Relaxed point defects in GeZrO4 (I41/a)

Each is one defect in a periodic cell, named by the atoms that it adds and removes. Nearby atoms may have rearranged, and its site needn't be the most stable one. Unless it was free, the lattice is the bulk crystal's, which may come from another functional.

One interstitial Zr atom (Ge16O64Zr17, charge +5, atomic moments summing to 0.9 μB), loosely relaxed in r2SCAN:
97
Lattice="-9.745 0 0 0 -9.745 0 -4.8725 -4.8725 10.5941" pbc="T T T"
Zr -7.321 -7.276 0.003
Zr -2.425 -7.338 0.001
O -8.363 -8.911 0.844
O -1.378 -5.713 0.844
O -8.582 -4.048 0.83
O -3.651 -4.017 0.766
O -6.102 -0.856 0.771
O -1.159 -0.829 0.839
O -3.595 -8.909 0.902
O -6.15 -5.7 0.908
Zr -4.875 -2.441 1.487
O -6.159 -8.17 1.74
O -1.255 -8.171 1.723
O -8.491 -6.453 1.726
O -3.583 -6.445 1.741
O -1.247 -3.313 1.699
O -8.508 -1.567 1.704
O -6.66 -3.182 1.845
O -3.112 -1.667 1.83
Zr -7.25 -9.766 2.615
Zr -2.366 -9.712 2.62
Ge -9.749 -7.309 2.643
Ge -4.873 -7.304 2.604
Zr -7.391 -4.907 2.618
Zr -2.493 -4.846 2.607
Ge -9.757 -2.442 2.675
O -5.525 -10.919 3.269
O -4.225 -3.692 3.265
O -10.579 -10.861 3.528
O -8.825 -8.554 3.528
O -10.671 -6.065 3.529
O -5.786 -6.073 3.549
O -8.918 -3.758 3.526
O -3.964 -8.537 3.55
O -8.136 -10.896 4.327
O -11.356 -3.716 4.327
O -6.433 -8.659 4.39
O -11.322 -8.638 4.423
O -8.173 -5.978 4.421
O -3.315 -5.95 4.389
Ge -4.874 -2.433 4.4
O -3.335 -11.052 4.523
O -6.412 -3.558 4.525
Ge -7.376 -7.372 5.184
Ge -12.117 -7.239 5.181
Zr -9.712 -9.713 5.252
Zr -4.757 -9.5 5.311
Zr -4.99 -5.11 5.309
Zr -9.78 -4.899 5.252
Ge -7.461 -12.056 5.487
Ge -12.029 -2.553 5.484
O -5.816 -11.323 5.902
O -3.928 -3.287 5.899
O -10.794 -11.265 6.213
O -8.593 -8.186 6.171
O -3.634 -8.06 6.188
O -6.114 -6.549 6.188
O -10.899 -6.426 6.171
O -8.699 -3.345 6.208
O -8.336 -10.759 6.903
O -11.152 -3.854 6.902
O -3.638 -10.642 7.048
O -5.92 -8.945 7.034
O -3.831 -5.664 7.036
O -6.106 -3.969 7.046
O -10.787 -8.903 7.108
O -8.703 -5.704 7.106
Zr -9.743 -12.18 7.936
Zr -4.872 -12.179 7.939
Ge -12.147 -9.724 7.913
Ge -7.253 -9.73 7.925
Zr -9.746 -7.302 7.943
Zr -4.875 -7.305 7.915
Ge -12.238 -4.881 7.922
Ge -7.343 -4.885 7.913
O -13.048 -13.275 8.762
O -6.433 -11.076 8.765
O -8.205 -8.519 8.785
O -13.002 -8.42 8.776
O -6.493 -6.192 8.779
O -11.294 -6.095 8.784
O -8.278 -13.476 8.912
O -11.201 -10.864 8.923
O -10.65 -13.26 9.623
O -8.837 -11.099 9.622
O -5.709 -8.51 9.6
O -13.788 -6.103 9.603
O -5.729 -13.292 9.672
O -13.757 -11.067 9.672
O -10.581 -8.289 9.938
O -8.913 -6.316 9.926
Ge -9.689 -14.509 10.414
Ge -9.812 -9.852 10.399
Ge -14.564 -14.535 10.541
Ge -4.93 -9.824 10.537
Zr -12.394 -7.334 10.512
Zr -7.104 -7.282 10.516

One interstitial Ge atom (Ge17O64Zr16, charge +4), loosely relaxed in r2SCAN:
97
Lattice="-9.745 0 0 0 -9.745 0 -4.8725 -4.8725 10.5941" pbc="T T T"
Zr -2.575 -7.577 0.098
Zr -2.283 -2.137 0.101
Ge -9.568 -5.003 0.266
Ge -5.034 -4.714 0.275
O -1.479 -5.725 0.703
O -3.378 -3.989 0.702
O -3.679 -9.006 0.938
O -8.446 -8.845 0.913
O -6.285 -5.752 0.942
O -8.315 -3.973 0.94
O -6.168 -0.872 0.908
O -1.191 -0.696 0.93
O -8.716 -6.286 1.673
O -5.883 -3.437 1.677
O -6.231 -8.112 1.802
O -1.403 -8.085 1.817
O -3.655 -6.405 1.815
O -1.206 -3.305 1.815
O -8.377 -1.61 1.802
O -3.465 -1.624 1.812
Zr -7.305 -9.734 2.662
Zr -2.43 -9.73 2.716
Ge -9.796 -7.318 2.697
Ge -4.915 -7.307 2.697
Zr -7.301 -4.861 2.729
Zr -2.427 -4.86 2.736
Ge -9.689 -2.413 2.706
Ge -4.803 -2.402 2.704
O -10.605 -10.877 3.542
O -5.722 -10.892 3.528
O -8.891 -8.576 3.53
O -4.006 -8.587 3.543
O -10.619 -5.981 3.54
O -3.982 -3.741 3.543
O -5.755 -6.019 3.603
O -8.852 -3.711 3.601
O -8.211 -10.882 4.396
O -3.298 -10.905 4.404
O -11.321 -8.574 4.412
O -6.406 -8.599 4.402
O -8.19 -6.046 4.393
O -6.415 -3.678 4.395
O -3.27 -5.974 4.465
O -11.331 -3.746 4.462
Ge -7.237 -7.277 5.249
Zr -9.824 -9.786 5.275
Zr -4.787 -9.682 5.273
Ge -12.143 -7.271 5.314
Zr -9.75 -4.875 5.331
Zr -4.857 -4.854 5.332
Ge -2.468 -2.456 5.312
Ge -7.372 -2.45 5.251
O -10.934 -11.35 6.182
O -6.237 -11.129 6.196
O -8.371 -8.343 6.197
O -3.677 -8.121 6.185
O -10.798 -6.505 6.197
O -6.035 -6.385 6.219
O -8.573 -3.345 6.22
O -3.806 -3.226 6.201
O -8.793 -10.645 7.018
O -5.816 -8.83 7.019
O -3.736 -10.576 7.073
O -10.872 -8.896 7.076
O -8.592 -5.785 7.081
O -3.711 -5.706 7.079
O -10.902 -4.022 7.078
O -6.019 -3.94 7.08
Ge -7.308 -9.733 7.254
Zr -9.8 -12.198 7.932
Zr -4.812 -7.275 7.934
Ge -7.307 -4.86 7.896
Zr -4.886 -12.113 7.957
Ge -12.177 -9.736 7.968
Zr -9.728 -7.354 7.959
Ge -12.179 -4.863 7.978
O -8.001 -8.585 8.647
O -6.608 -10.883 8.65
O -11.336 -11.06 8.839
O -13.02 -8.415 8.841
O -13.104 -13.373 8.882
O -8.198 -13.366 8.868
O -11.262 -6.111 8.871
O -6.413 -6.099 8.866
O -10.583 -13.292 9.734
O -5.748 -13.211 9.746
O -13.779 -11.036 9.701
O -10.573 -8.433 9.703
O -13.776 -6.185 9.74
O -8.861 -6.248 9.748
O -8.841 -10.865 9.903
Ge -7.303 -9.731 9.891
O -5.764 -8.599 9.897
Ge -14.538 -14.512 10.505
Ge -9.809 -4.948 10.516
Zr -12.17 -12.199 10.589
Zr -12.18 -7.268 10.589

One interstitial Ge atom (Ge17O64Zr16, charge +2), loosely relaxed in r2SCAN:
97
Lattice="-9.745 0 0 0 -9.745 0 -4.8725 -4.8725 10.5941" pbc="T T T"
Zr -7.313 -7.331 0.011
Zr -7.29 -2.42 0.014
Zr -2.49 -7.492 0.078
Ge -9.587 -4.922 0.115
Zr -2.433 -2.288 0.143
Ge -4.993 -4.82 0.194
O -1.345 -5.729 0.766
O -8.411 -8.885 0.872
O -3.614 -8.946 0.903
O -6.144 -0.874 0.901
O -1.199 -0.809 0.945
O -6.274 -5.729 0.953
O -8.391 -3.982 0.958
O -3.901 -3.834 1.24
O -8.579 -6.385 1.716
O -6.174 -8.149 1.769
O -1.335 -8.128 1.788
O -3.599 -6.438 1.815
O -1.311 -3.311 1.817
O -8.448 -1.57 1.758
O -3.518 -1.528 1.834
O -6.276 -3.269 1.854
Ge -4.838 -2.499 2.601
Ge -9.729 -2.431 2.639
Zr -7.272 -9.773 2.651
Zr -2.406 -9.73 2.695
Ge -9.763 -7.313 2.69
Ge -4.896 -7.313 2.687
Zr -7.342 -4.868 2.716
Zr -2.489 -4.85 2.756
O -10.6 -10.911 3.546
O -5.675 -10.93 3.531
O -8.884 -8.629 3.484
O -3.974 -8.578 3.539
O -10.627 -5.989 3.521
O -5.752 -6.032 3.591
O -8.902 -3.709 3.574
O -4.006 -3.664 3.696
O -8.173 -10.889 4.382
O -3.226 -10.834 4.449
O -11.282 -8.559 4.392
O -6.375 -8.598 4.351
O -8.215 -6.064 4.404
O -3.287 -5.981 4.469
O -11.355 -3.769 4.483
O -6.481 -3.775 4.484
Zr -9.806 -9.808 5.245
Zr -4.786 -9.713 5.241
Ge -7.215 -7.286 5.212
Ge -12.142 -7.282 5.294
Zr -9.754 -4.875 5.325
Ge -7.372 -2.463 5.258
Ge -2.489 -2.461 5.308
Zr -4.873 -4.848 5.369
O -8.373 -8.371 6.082
O -10.95 -11.362 6.2
O -6.231 -11.162 6.215
O -3.654 -8.147 6.179
O -10.804 -6.505 6.177
O -6.031 -6.414 6.218
O -8.617 -3.326 6.199
O -3.817 -3.213 6.233
O -8.778 -10.665 6.996
O -10.833 -8.907 7.047
O -5.811 -8.844 6.965
O -3.747 -10.575 7.085
O -8.586 -5.767 7.081
O -3.709 -5.707 7.085
O -10.896 -4.049 7.093
O -6.018 -3.967 7.119
Ge -7.313 -9.721 7.238
Zr -9.796 -12.214 7.934
Ge -12.145 -9.75 7.919
Zr -9.736 -7.33 7.935
Zr -4.878 -12.128 7.969
Zr -4.809 -7.308 7.96
Ge -12.187 -4.874 8.01
Ge -7.297 -4.894 7.958
O -8.041 -8.487 8.456
O -6.587 -10.803 8.691
O -13.045 -13.295 8.839
O -12.922 -8.415 8.817
O -8.157 -13.319 8.852
O -11.303 -11.026 8.854
O -11.265 -6.139 8.862
O -6.411 -6.133 8.901
O -10.583 -13.3 9.728
O -13.761 -11.053 9.696
O -5.518 -8.455 9.748
O -8.87 -6.193 9.73
O -13.699 -6.126 9.698
O -5.713 -13.258 9.755
O -10.518 -8.411 9.756
O -8.854 -10.912 9.871
Ge -7.283 -9.546 9.882
Ge -14.57 -14.591 10.57
Ge -9.775 -4.904 10.558

One interstitial Ge atom (Ge17O64Zr16, charge +3, atomic moments summing to 0.9 μB), loosely relaxed in r2SCAN:
97
Lattice="-9.745 0 0 0 -9.745 0 -4.8725 -4.8725 10.5941" pbc="T T T"
Zr -7.292 -2.396 0.006
Zr -2.538 -7.533 0.083
Zr -2.381 -2.254 0.112
Ge -9.541 -4.993 0.223
Ge -5.033 -4.784 0.203
O -1.437 -5.699 0.714
O -3.637 -8.994 0.911
O -8.434 -8.862 0.891
O -6.278 -5.755 0.946
O -8.323 -3.968 0.95
O -6.162 -0.855 0.907
O -3.617 -3.994 0.971
O -1.194 -0.788 0.958
O -8.691 -6.3 1.67
O -6.218 -8.125 1.794
O -1.358 -8.118 1.786
O -3.613 -6.48 1.827
O -6.063 -3.349 1.75
O -1.257 -3.332 1.799
O -8.411 -1.588 1.789
O -3.52 -1.593 1.827
Zr -7.305 -9.741 2.661
Zr -2.426 -9.745 2.699
Ge -9.791 -7.307 2.692
Ge -4.915 -7.317 2.707
Zr -2.494 -4.861 2.737
Zr -7.311 -4.843 2.719
Ge -9.726 -2.424 2.654
Ge -4.85 -2.422 2.684
O -10.609 -10.902 3.55
O -8.89 -8.584 3.512
O -4.004 -8.604 3.542
O -10.64 -5.982 3.525
O -5.724 -10.894 3.553
O -5.751 -6.009 3.589
O -8.883 -3.704 3.576
O -4.021 -3.71 3.601
O -8.197 -10.866 4.401
O -3.273 -10.873 4.429
O -11.309 -8.565 4.393
O -6.396 -8.58 4.381
O -8.205 -6.054 4.389
O -6.457 -3.712 4.44
O -3.293 -5.982 4.467
O -11.357 -3.756 4.464
Ge -7.24 -7.276 5.247
Zr -9.822 -9.794 5.26
Zr -4.794 -9.69 5.267
Ge -12.148 -7.277 5.302
Zr -9.756 -4.869 5.314
Ge -2.479 -2.456 5.313
Ge -7.379 -2.444 5.26
Zr -4.877 -4.853 5.351
O -10.947 -11.349 6.196
O -6.241 -11.142 6.218
O -8.376 -8.352 6.169
O -3.668 -8.138 6.183
O -10.807 -6.498 6.182
O -6.033 -6.397 6.218
O -8.612 -3.325 6.197
O -3.819 -3.218 6.209
O -8.788 -10.655 7.01
O -5.828 -8.827 6.993
O -3.736 -10.577 7.087
O -10.85 -8.894 7.053
O -8.581 -5.773 7.073
O -3.716 -5.708 7.08
O -10.898 -4.035 7.074
O -6.022 -3.954 7.102
Ge -7.311 -9.737 7.265
Zr -9.793 -12.216 7.922
Ge -12.15 -9.741 7.943
Zr -9.732 -7.331 7.945
Ge -7.292 -4.89 7.939
Zr -4.877 -12.127 7.971
Zr -4.801 -7.304 7.965
Ge -12.186 -4.87 7.98
O -8.029 -8.553 8.593
O -6.582 -10.831 8.678
O -13.044 -13.31 8.839
O -12.938 -8.396 8.818
O -8.169 -13.339 8.853
O -11.284 -11.021 8.856
O -11.257 -6.107 8.865
O -6.411 -6.139 8.885
O -10.557 -13.274 9.739
O -13.751 -11.059 9.697
O -10.543 -8.409 9.725
O -8.873 -6.215 9.717
O -13.726 -6.141 9.72
O -5.728 -13.253 9.752
O -5.548 -8.568 9.79
O -8.783 -10.825 9.885
Ge -7.233 -9.631 9.912
Ge -9.792 -4.931 10.528
Ge -14.575 -14.572 10.569
Zr -12.174 -12.215 10.589

O in place of one Zr atom (Ge16O65Zr15, charge +2, atomic moments summing to 1.8 μB), loosely relaxed in r2SCAN:
96
Lattice="-9.745 0 0 0 -9.745 0 -4.8725 -4.8725 10.5941" pbc="T T T"
Zr -7.25 -7.309 0.013
Ge -9.748 -0.026 0.047
O -3.56 -4.082 0.85
O -8.454 -8.889 0.922
O -3.592 -8.918 0.892
O -8.445 -4.058 0.883
O -6.186 -0.865 0.891
O -1.327 -0.904 0.863
O -1.107 -5.869 0.985
O -6.083 -5.756 0.977
O -1.269 -8.266 1.714
O -1.327 -3.341 1.745
O -8.514 -1.58 1.711
O -6.136 -8.208 1.763
O -8.337 -6.502 1.821
O -3.494 -6.494 1.812
O -6.216 -3.264 1.785
O -3.61 -1.62 1.78
Ge -9.935 -7.03 2.348
Zr -7.307 -9.775 2.565
Zr -2.385 -9.849 2.649
Ge -4.823 -7.346 2.586
Zr -7.343 -4.808 2.645
Ge -9.792 -2.448 2.626
Zr -2.486 -4.831 2.678
Ge -4.905 -2.453 2.652
O -10.644 -10.952 3.531
O -4.048 -8.667 3.545
O -8.936 -8.422 3.55
O -10.645 -5.965 3.548
O -4.083 -3.759 3.531
O -8.935 -3.744 3.493
O -5.754 -10.895 3.555
O -5.814 -6.201 3.603
O -7.891 -11.01 4.25
O -2 -8.458 4.238
O -3.334 -10.905 4.434
O -6.473 -8.7 4.388
O -8.166 -5.917 4.396
O -11.366 -3.741 4.425
O -3.349 -5.957 4.456
O -6.465 -3.759 4.46
O -9.342 -8.729 4.868
Ge -6.953 -7.087 4.901
Zr -9.754 -4.876 5.279
Ge -2.453 -2.433 5.277
Ge -7.29 -12.226 5.43
Zr -4.878 -9.765 5.383
Ge -2.538 -7.221 5.415
Zr -4.848 -4.793 5.361
O -8.587 -8.126 5.771
O -5.945 -11.37 6.22
O -3.833 -8.133 6.21
O -10.867 -6.471 6.167
O -5.993 -6.409 6.205
O -8.643 -3.331 6.173
O -3.725 -3.284 6.213
O -11.013 -11.501 6.416
O -8.433 -10.743 7.071
O -3.759 -10.581 7.133
O -6.038 -8.896 7.074
O -10.976 -8.842 7.091
O -8.649 -5.808 7.054
O -3.682 -5.746 7.07
O -10.876 -3.992 7.063
O -6.046 -4.013 7.096
Ge -7.339 -4.948 7.918
Zr -4.854 -12.193 8
Zr -9.658 -12.127 7.978
Ge -12.172 -9.759 7.987
Ge -7.278 -9.791 7.983
Zr -9.845 -7.349 7.968
Zr -4.892 -7.326 7.972
Ge -12.18 -4.85 7.977
O -8.209 -8.464 8.736
O -8.143 -13.374 8.828
O -11.334 -6.156 8.842
O -6.481 -6.214 8.821
O -12.999 -13.297 8.852
O -11.254 -10.966 8.949
O -6.384 -11.023 8.934
O -13.074 -8.472 8.874
O -10.58 -13.331 9.718
O -5.698 -13.349 9.73
O -13.714 -11.079 9.748
O -8.844 -11.07 9.742
O -5.772 -8.493 9.722
O -13.78 -6.159 9.706
O -8.912 -6.199 9.722
O -10.607 -8.428 9.764
Ge -14.593 -9.76 10.543
Zr -7.304 -12.273 10.578
Ge -9.761 -9.776 10.564
Zr -12.226 -7.319 10.59
Zr -7.343 -7.339 10.574
Ge -9.751 -4.897 10.59

O in place of one Zr atom (Ge16O65Zr15, charge -2), loosely relaxed in r2SCAN:
96
Lattice="-9.745 0 0 0 -9.745 0 -4.8725 -4.8725 10.5941" pbc="T T T"
Zr -7.247 -7.293 0.007
Zr -2.43 -2.491 0.022
Ge -9.737 -0.035 0.032
O -8.374 -4.082 0.848
O -1.369 -0.851 0.809
O -8.474 -8.864 0.905
O -3.635 -8.904 0.873
O -6.085 -5.729 0.935
O -3.551 -4.083 0.923
O -6.224 -0.855 0.874
O -1.096 -5.843 0.953
O -8.585 -1.558 1.623
O -1.374 -8.197 1.678
O -6.162 -8.174 1.798
O -8.345 -6.482 1.797
O -3.487 -6.475 1.802
O -1.27 -3.317 1.793
O -6.236 -3.244 1.826
O -3.61 -1.627 1.755
Ge -9.924 -7.059 2.335
Zr -7.366 -9.797 2.638
Zr -2.455 -9.82 2.62
Ge -4.835 -7.307 2.622
Zr -7.265 -4.888 2.683
Zr -2.457 -4.8 2.691
Ge -9.706 -2.407 2.747
Ge -4.909 -2.423 2.675
O -9.202 -8.49 3.39
O -10.782 -10.96 3.455
O -5.698 -10.8 3.484
O -10.636 -5.958 3.518
O -5.681 -6.017 3.533
O -8.914 -3.84 3.466
O -4.054 -3.719 3.544
O -4.001 -8.585 3.56
O -8.213 -11.092 4.075
O -11.355 -8.536 4.32
O -3.346 -10.873 4.445
O -6.598 -8.667 4.433
O -8.15 -6.068 4.475
O -3.264 -5.964 4.464
O -11.324 -3.671 4.473
O -6.488 -3.729 4.458
O -9.929 -8.653 4.637
Ge -7.409 -12.113 5.264
Zr -4.905 -9.734 5.288
Zr -9.723 -4.874 5.3
Zr -4.885 -4.848 5.316
Ge -12.174 -12.112 5.353
Ge -7.305 -7.332 5.406
Ge -12.173 -7.233 5.4
O -6.055 -11.321 6.113
O -8.682 -3.27 6.11
O -3.703 -8.191 6.16
O -10.79 -6.459 6.151
O -5.913 -6.494 6.151
O -3.768 -3.279 6.165
O -11.157 -11.251 6.494
O -8.301 -8.19 6.565
O -3.636 -5.767 7.042
O -8.497 -10.773 7.079
O -3.845 -10.595 7.105
O -5.908 -8.915 7.112
O -10.969 -8.708 7.136
O -8.611 -5.682 7.062
O -10.843 -4.052 7.07
O -6.005 -4.062 7.09
Ge -12.126 -9.841 7.806
Ge -7.347 -9.693 7.841
Zr -9.761 -12.121 7.901
Zr -9.7 -7.374 7.949
Zr -4.905 -12.187 7.95
Zr -4.815 -7.336 7.951
Ge -12.142 -4.861 7.969
Ge -7.308 -4.909 7.978
O -13.006 -13.289 8.799
O -8.147 -13.328 8.817
O -6.431 -10.977 8.845
O -13.055 -8.556 8.826
O -6.485 -6.276 8.779
O -11.312 -6.172 8.842
O -11.279 -10.936 8.956
O -8.207 -8.612 8.991
O -5.72 -13.373 9.697
O -10.614 -13.343 9.708
O -13.756 -11.138 9.739
O -8.87 -6.186 9.725
O -13.76 -6.144 9.66
O -8.91 -11.125 9.755
O -10.564 -8.39 9.8
O -5.695 -8.435 9.764
Zr -7.326 -12.231 10.54
Ge -14.544 -9.757 10.524
Ge -9.713 -9.755 10.55
Zr -12.206 -7.342 10.561
Ge -9.777 -4.911 10.575

O in place of one Zr atom (Ge16O65Zr15, charge -4), loosely relaxed in r2SCAN:
96
Lattice="-9.745 0 0 0 -9.745 0 -4.8725 -4.8725 10.5941" pbc="T T T"
Zr -7.298 -7.282 0.043
Ge -9.729 -4.89 0.008
Zr -2.412 -2.509 0.039
Ge -4.874 -0.006 0.016
Ge -9.761 -9.714 0.072
O -8.313 -8.941 0.763
O -3.558 -8.88 0.848
O -1.333 -5.704 0.838
O -8.373 -4.074 0.826
O -1.385 -0.868 0.78
O -3.605 -4.056 0.932
O -6.158 -0.89 0.874
O -6.098 -5.723 0.954
O -1.026 -8.283 1.424
O -8.587 -1.541 1.617
O -6.15 -8.164 1.77
O -8.485 -6.469 1.776
O -3.446 -6.531 1.826
O -6.25 -3.264 1.814
O -1.237 -3.296 1.811
O -3.604 -1.606 1.754
Zr -2.387 -9.738 2.597
Ge -4.825 -7.333 2.623
Ge -4.902 -2.44 2.64
Zr -7.384 -9.761 2.666
Ge -9.851 -7.365 2.711
Zr -7.305 -4.936 2.657
Zr -2.41 -4.844 2.673
Ge -9.67 -2.373 2.792
O -8.783 -8.559 3.429
O -10.503 -5.842 3.437
O -10.758 -10.914 3.455
O -5.705 -10.88 3.534
O -4.1 -8.691 3.505
O -5.667 -6.043 3.524
O -8.874 -3.823 3.472
O -4.02 -3.725 3.519
O -11.403 -8.109 3.681
O -8.226 -11.158 4.071
O -6.459 -3.798 4.432
O -3.275 -10.809 4.455
O -6.507 -8.679 4.474
O -8.147 -6.071 4.476
O -3.185 -5.977 4.487
O -11.291 -3.633 4.481
Ge -12.014 -7.432 5.233
Ge -7.367 -2.443 5.204
Ge -12.177 -12.096 5.344
Zr -4.887 -9.731 5.277
Zr -9.734 -4.87 5.303
Zr -4.824 -4.909 5.281
Ge -7.317 -7.37 5.366
O -10.968 -8.935 5.771
O -6.108 -11.312 6.119
O -3.707 -8.137 6.099
O -5.946 -6.49 6.137
O -8.674 -3.254 6.11
O -3.798 -3.251 6.116
O -10.793 -6.458 6.155
O -8.347 -8.164 6.543
O -11.252 -11.33 6.629
O -6.029 -4.042 7.018
O -8.599 -10.717 7.144
O -3.895 -10.574 7.107
O -5.927 -8.901 7.112
O -3.726 -5.68 7.087
O -8.595 -5.646 7.08
O -10.823 -4.08 7.076
O -10.871 -8.844 7.23
Ge -7.366 -9.684 7.822
Zr -4.937 -12.203 7.905
Zr -9.759 -12.134 7.94
Ge -12.194 -9.912 7.88
Zr -4.81 -7.317 7.921
Zr -9.632 -7.258 7.971
Ge -7.264 -4.878 7.983
Ge -12.16 -4.842 7.961
O -12.969 -13.202 8.742
O -8.142 -13.312 8.805
O -6.463 -11.007 8.783
O -13.008 -8.511 8.767
O -6.498 -6.29 8.75
O -11.335 -6.17 8.819
O -11.272 -10.91 9.035
O -8.184 -8.573 8.983
O -5.727 -13.427 9.563
O -10.604 -13.336 9.725
O -13.803 -11.1 9.733
O -8.861 -6.158 9.718
O -13.787 -6.125 9.675
O -8.907 -11.118 9.794
O -10.568 -8.373 9.758
O -5.661 -8.417 9.754
Zr -7.259 -12.182 10.523
Ge -9.746 -9.742 10.546
Zr -12.222 -7.299 10.563

O in place of one Zr atom (Ge16O65Zr15, charge -6), loosely relaxed in r2SCAN:
96
Lattice="-9.745 0 0 0 -9.745 0 -4.8725 -4.8725 10.5941" pbc="T T T"
Zr -7.256 -7.262 0.027
Ge -9.691 -4.859 0.008
Zr -7.316 -2.404 0.016
Ge -4.829 -0.017 0.038
Ge -9.764 -9.676 0.148
Zr -2.429 -2.446 0.074
O -8.281 -8.906 0.77
O -1.273 -5.727 0.834
O -3.51 -8.881 0.852
O -3.504 -4.075 0.898
O -8.353 -4.04 0.868
O -1.348 -0.876 0.887
O -6.182 -0.842 0.853
O -6.014 -5.7 0.953
O -0.964 -8.296 1.422
O -6.14 -8.138 1.732
O -3.628 -1.592 1.725
O -8.597 -1.497 1.698
O -3.414 -6.526 1.795
O -8.397 -6.436 1.767
O -1.212 -3.284 1.86
O -6.186 -3.203 1.891
Ge -4.838 -7.266 2.563
Zr -7.343 -9.739 2.684
Ge -9.771 -7.319 2.68
Zr -7.238 -4.864 2.676
Zr -2.364 -4.872 2.664
Zr -2.374 -9.689 2.809
Ge -4.805 -2.398 2.819
Ge -9.663 -2.367 2.86
O -4.11 -8.623 3.435
O -8.716 -8.512 3.445
O -10.406 -5.771 3.383
O -5.756 -10.792 3.511
O -5.683 -6.055 3.549
O -4.04 -3.91 3.455
O -8.819 -3.797 3.514
O -11.226 -7.991 3.648
O -10.84 -11.054 3.67
O -8.232 -11.127 4.139
O -3.597 -11.278 4.225
O -6.424 -8.639 4.496
O -8.113 -6.06 4.479
O -3.181 -6.059 4.476
O -11.305 -3.757 4.493
O -6.388 -3.737 4.457
O -2.578 -9.412 5.046
Ge -12.117 -12.105 5.249
Ge -12.09 -7.577 5.219
Ge -7.339 -12.155 5.257
Zr -4.715 -9.678 5.286
Zr -9.73 -4.935 5.291
Zr -4.766 -4.924 5.309
Ge -7.286 -7.368 5.373
O -10.772 -6.614 6.04
O -6.037 -11.285 6.126
O -8.634 -3.313 6.115
O -3.726 -3.283 6.129
O -3.866 -7.917 6.237
O -6.028 -6.395 6.215
O -11.174 -11.38 6.537
O -8.314 -8.225 6.518
O -6.024 -4.006 7.036
O -8.538 -10.782 7.111
O -3.82 -10.565 7.118
O -8.626 -5.714 7.071
O -10.794 -4.152 7.081
O -5.895 -8.89 7.156
O -10.901 -8.78 7.196
O -3.759 -5.614 7.156
Ge -7.35 -9.686 7.788
Zr -9.747 -12.172 7.911
Zr -4.895 -12.185 7.897
Ge -12.123 -9.826 7.857
Zr -9.707 -7.371 7.939
Ge -7.28 -4.914 7.913
Zr -4.814 -7.29 7.997
Ge -12.151 -4.832 7.995
O -8.121 -13.348 8.788
O -12.918 -13.162 8.757
O -6.44 -11.012 8.774
O -13.027 -8.52 8.841
O -11.359 -6.206 8.803
O -6.509 -6.249 8.808
O -11.242 -10.91 8.986
O -8.224 -8.628 8.972
O -5.675 -13.403 9.579
O -10.568 -13.353 9.715
O -13.773 -11.079 9.746
O -8.88 -6.184 9.718
O -8.885 -11.153 9.773
O -10.559 -8.357 9.832
O -5.681 -8.399 9.802
O -13.779 -6.102 9.75
Zr -7.219 -12.203 10.504
Ge -9.661 -9.729 10.516

O in place of one Zr atom (Ge16O65Zr15, charge +3, atomic moments summing to 2.6 μB), loosely relaxed in r2SCAN:
96
Lattice="-9.745 0 0 0 -9.745 0 -4.8725 -4.8725 10.5941" pbc="T T T"
Zr -7.264 -7.309 0.02
Zr -7.346 -2.455 0.001
Ge -9.747 -0.028 0.044
Ge -4.876 -0.031 0.012
O -3.548 -4.078 0.849
O -8.454 -8.891 0.918
O -3.589 -8.918 0.895
O -8.447 -4.056 0.885
O -6.183 -0.873 0.897
O -1.32 -0.904 0.871
O -1.11 -5.873 0.991
O -6.093 -5.756 0.965
O -1.277 -8.263 1.718
O -1.314 -3.343 1.745
O -8.513 -1.58 1.709
O -6.128 -8.214 1.758
O -8.343 -6.503 1.817
O -3.503 -6.486 1.802
O -6.207 -3.274 1.78
O -3.61 -1.617 1.776
Ge -9.939 -7.032 2.354
Zr -7.309 -9.774 2.56
Ge -4.817 -7.354 2.586
Zr -7.341 -4.818 2.632
Ge -4.901 -2.457 2.647
Ge -9.783 -2.449 2.631
Zr -2.383 -9.851 2.653
Zr -2.481 -4.826 2.676
O -10.651 -10.97 3.547
O -8.934 -8.419 3.54
O -4.069 -3.754 3.531
O -8.921 -3.734 3.515
O -5.759 -10.913 3.57
O -4.025 -8.654 3.558
O -5.811 -6.203 3.596
O -10.639 -5.962 3.561
O -7.916 -11 4.235
O -11.691 -8.472 4.253
O -3.339 -10.897 4.433
O -6.472 -8.703 4.39
O -3.343 -5.963 4.445
O -8.16 -5.907 4.402
O -6.45 -3.782 4.44
O -11.365 -3.748 4.439
O -9.353 -8.722 4.848
Ge -6.948 -7.083 4.893
Zr -9.753 -4.871 5.288
Ge -2.448 -2.422 5.267
Zr -4.878 -9.759 5.377
Ge -2.528 -7.224 5.392
Zr -4.83 -4.796 5.357
Ge -7.289 -2.507 5.352
O -8.612 -8.12 5.751
O -3.792 -8.152 6.22
O -10.86 -6.503 6.181
O -5.978 -6.417 6.198
O -8.647 -3.257 6.192
O -3.743 -3.255 6.2
O -6.056 -11.333 6.255
O -11.004 -11.49 6.416
O -8.499 -10.616 7.062
O -3.783 -10.592 7.128
O -10.931 -8.924 7.089
O -6.018 -8.882 7.073
O -8.644 -5.784 7.057
O -3.678 -5.739 7.063
O -10.884 -4.005 7.075
O -6.042 -4.018 7.085
Ge -7.326 -4.939 7.926
Zr -9.705 -12.174 8.016
Zr -4.865 -12.208 8
Ge -12.193 -9.792 7.996
Ge -7.238 -9.751 8.016
Zr -9.831 -7.325 7.982
Zr -4.876 -7.313 7.97
Ge -12.187 -4.858 7.991
O -8.204 -8.447 8.738
O -8.145 -13.362 8.822
O -11.336 -6.167 8.847
O -6.476 -6.213 8.823
O -13.009 -13.302 8.855
O -11.28 -11.007 8.94
O -6.41 -11.04 8.923
O -13.059 -8.473 8.863
O -5.707 -13.354 9.731
O -10.582 -13.344 9.719
O -13.725 -11.071 9.738
O -8.858 -11.061 9.726
O -5.778 -8.511 9.71
O -13.774 -6.163 9.704
O -8.912 -6.197 9.719
O -10.602 -8.439 9.754
Zr -7.311 -12.27 10.583
Ge -14.596 -9.76 10.557
Ge -9.754 -9.77 10.578
Zr -7.332 -7.331 10.583
